Relaxed structures: Fm-3m RbCl(110) on P63mc CdS(11-20)

3 cells of RbCl(110) on 2 of CdS(11-20), with [001] along [0001]; the film is strained by +3.4% and +3.2% in the plane and −2.5% along its normal. The learned potential PET-MAD placed the film on the substrate, for up to three pairs of terminations. DFT then relaxed up to 6 Å on each side of the interface, with the rest of the substrate held and the rest of the film rigid, and the same atoms of each slab alone.

The interface (36 Cd, 24 Cl, 24 Rb and 36 S atoms), relaxed in r2SCAN+rVV10:
120
Lattice="6.7608 0 0 0 14.3734 0 0 0 48" pbc="T T F"
S 0.743 2.268 6.529
S 4.123 4.918 6.533
S 0.743 9.455 6.529
S 4.123 12.104 6.533
Cd 3.047 2.802 7.148
Cd 6.428 4.382 7.147
Cd 3.047 9.989 7.148
Cd 6.428 11.569 7.147
Cd 6.753 1.165 8.651
Cd 3.371 6.02 8.654
Cd 6.753 8.352 8.651
Cd 3.371 13.207 8.654
S 4.187 1.238 8.751
S 0.806 5.948 8.75
S 4.187 8.425 8.751
S 0.806 13.135 8.75
S 0.809 2.373 10.772
Cd 3.357 2.417 10.844
S 4.19 4.813 10.774
Cd 6.738 4.767 10.844
S 0.809 9.56 10.772
Cd 3.357 9.604 10.844
S 4.19 11.999 10.774
Cd 6.738 11.954 10.844
Cd 0.003 1.198 12.869
S 4.223 1.198 12.869
S 0.842 5.989 12.869
Cd 3.383 5.989 12.869
Cd 0.003 8.384 12.869
S 4.223 8.384 12.869
S 0.842 13.176 12.869
Cd 3.383 13.176 12.869
S 0.842 2.396 14.944
Cd 3.383 2.396 14.944
Cd 0.003 4.791 14.944
S 4.223 4.791 14.944
S 0.842 9.582 14.944
Cd 3.383 9.582 14.944
Cd 0.003 11.978 14.944
S 4.223 11.978 14.944
Cd 0.003 1.198 17.019
S 4.223 1.198 17.019
S 0.842 5.989 17.019
Cd 3.383 5.989 17.019
Cd 0.003 8.384 17.019
S 4.223 8.384 17.019
S 0.842 13.176 17.019
Cd 3.383 13.176 17.019
Cd 6.728 4.789 19.032
Cd 6.739 11.871 18.968
S 0.841 2.411 19.054
Cd 3.395 2.406 19.099
S 0.827 9.507 19.121
Cd 3.388 9.52 19.137
S 4.209 11.937 19.077
S 4.188 4.823 19.159
Cd 6.739 1.081 21.038
S 0.914 13.117 20.994
S 0.845 5.98 21.126
S 4.197 1.193 21.184
Cd 6.662 8.342 21.201
Cd 3.466 13.118 21.215
Cd 3.42 6.019 21.328
S 4.125 8.451 21.29
Cd 6.414 4.308 22.505
Cd 6.532 11.559 22.509
S 0.777 2.244 23.103
Cd 3.258 2.532 23.145
S 0.692 9.445 23.325
S 4.287 12.084 23.326
S 4.209 4.828 23.422
Cd 3.177 9.82 23.394
Cl 3.872 8.043 25.13
Rb 0.084 6.86 25.328
Cl 3.412 1.65 25.653
Rb 6.631 1.471 25.96
Rb 5.85 10.99 26.046
Cl 2.336 11.217 26.147
Rb 3.391 4.058 27.837
Cl 0.01 4.177 27.752
Rb 3.055 13.62 27.956
Cl 6.509 8.657 28.086
Rb 3.071 8.846 28.088
Cl 6.376 13.573 28.109
Cl 3.261 1.607 30.25
Rb 6.642 1.607 30.25
Cl 3.261 6.399 30.25
Rb 6.642 6.399 30.25
Cl 3.261 11.19 30.25
Rb 6.642 11.19 30.25
Rb 3.261 4.003 32.508
Cl 6.642 4.003 32.508
Rb 3.261 8.794 32.508
Cl 6.642 8.794 32.508
Rb 3.261 13.585 32.508
Cl 6.642 13.585 32.508
Cl 3.261 1.607 34.767
Rb 6.642 1.607 34.767
Cl 3.261 6.399 34.767
Rb 6.642 6.399 34.767
Cl 3.261 11.19 34.767
Rb 6.642 11.19 34.767
Rb 3.261 4.003 37.025
Cl 6.642 4.003 37.025
Rb 3.261 8.794 37.025
Cl 6.642 8.794 37.025
Rb 3.261 13.585 37.025
Cl 6.642 13.585 37.025
Cl 3.264 1.609 39.349
Rb 6.65 1.608 39.329
Cl 3.264 6.4 39.349
Rb 6.65 6.399 39.329
Cl 3.264 11.191 39.349
Rb 6.65 11.191 39.329
Rb 3.261 4.001 41.445
Rb 3.261 8.792 41.445
Rb 3.261 13.583 41.445
Cl 6.644 4.007 41.471
Cl 6.644 8.798 41.471
Cl 6.644 13.589 41.471

The strained slab of Fm-3m RbCl(110) alone (24 Cl and 24 Rb atoms), relaxed in r2SCAN+rVV10:
48
Lattice="6.7608 0 0 0 14.3734 0 0 0 28.8" pbc="T T F"
Cl 3.293 1.602 6.569
Rb 6.688 1.606 6.612
Cl 3.228 6.396 6.559
Rb 6.611 6.398 6.59
Cl 3.248 11.191 6.562
Rb 6.622 11.188 6.601
Rb 3.27 4.003 8.705
Cl 6.646 4.011 8.7
Rb 3.245 8.793 8.697
Cl 6.628 8.797 8.697
Rb 3.274 13.581 8.707
Cl 6.65 13.583 8.706
Cl 3.261 1.607 11.02
Rb 6.642 1.607 11.02
Cl 3.261 6.399 11.02
Rb 6.642 6.399 11.02
Cl 3.261 11.19 11.02
Rb 6.642 11.19 11.02
Rb 3.261 4.003 13.279
Cl 6.642 4.003 13.279
Rb 3.261 8.794 13.279
Cl 6.642 8.794 13.279
Rb 3.261 13.585 13.279
Cl 6.642 13.585 13.279
Cl 3.261 1.607 15.537
Rb 6.642 1.607 15.537
Cl 3.261 6.399 15.537
Rb 6.642 6.399 15.537
Cl 3.261 11.19 15.537
Rb 6.642 11.19 15.537
Rb 3.261 4.003 17.796
Cl 6.642 4.003 17.796
Rb 3.261 8.794 17.796
Cl 6.642 8.794 17.796
Rb 3.261 13.585 17.796
Cl 6.642 13.585 17.796
Cl 3.264 1.609 20.12
Rb 6.65 1.608 20.099
Cl 3.264 6.4 20.12
Rb 6.65 6.399 20.099
Cl 3.264 11.191 20.12
Rb 6.65 11.191 20.099
Rb 3.261 4.001 22.216
Cl 6.644 4.007 22.241
Rb 3.261 8.792 22.216
Cl 6.644 8.798 22.241
Rb 3.261 13.583 22.216
Cl 6.644 13.589 22.241
